Relaxed crystal structures

AgSeO3 (C2/m), relaxed in r2SCAN+rVV10:
{"group": "C2/m", "cell": {"a": 6.385, "b": 7.591, "c": 7.249, "beta": 117.92}, "sites": [["Ag", "4e", 0.25, 0.25, 0], ["Se", "4i", 0.1647, 0, 0.3554], ["O", "4i", 0.1286, 0, 0.848], ["O", "8j", 0.2728, 0.1787, 0.2915]]}

Li2MnBr6 (R-3), relaxed in r2SCAN+rVV10:
{"group": "R-3", "cell": {"a": 6.482, "c": 18.086}, "sites": [["Li", "6c", 0, 0, 0.3311], ["Mn", "3a", 0, 0, 0], ["Br", "18f", 0.0063, 0.3104, 0.0795]]}

NiIrCl6 (C2), relaxed in r2SCAN+rVV10:
{"group": "C2", "cell": {"a": 5.969, "b": 10.334, "c": 5.937, "beta": 109.51}, "sites": [["Ni", "2a", 0, 0.1667, 0], ["Ir", "2a", 0, 0.8335, 0], ["Cl", "4c", 0.2278, 0.9974, 0.2362], ["Cl", "4c", 0.2563, 0.327, 0.2337], ["Cl", "4c", 0.2478, 0.6762, 0.2344]]}
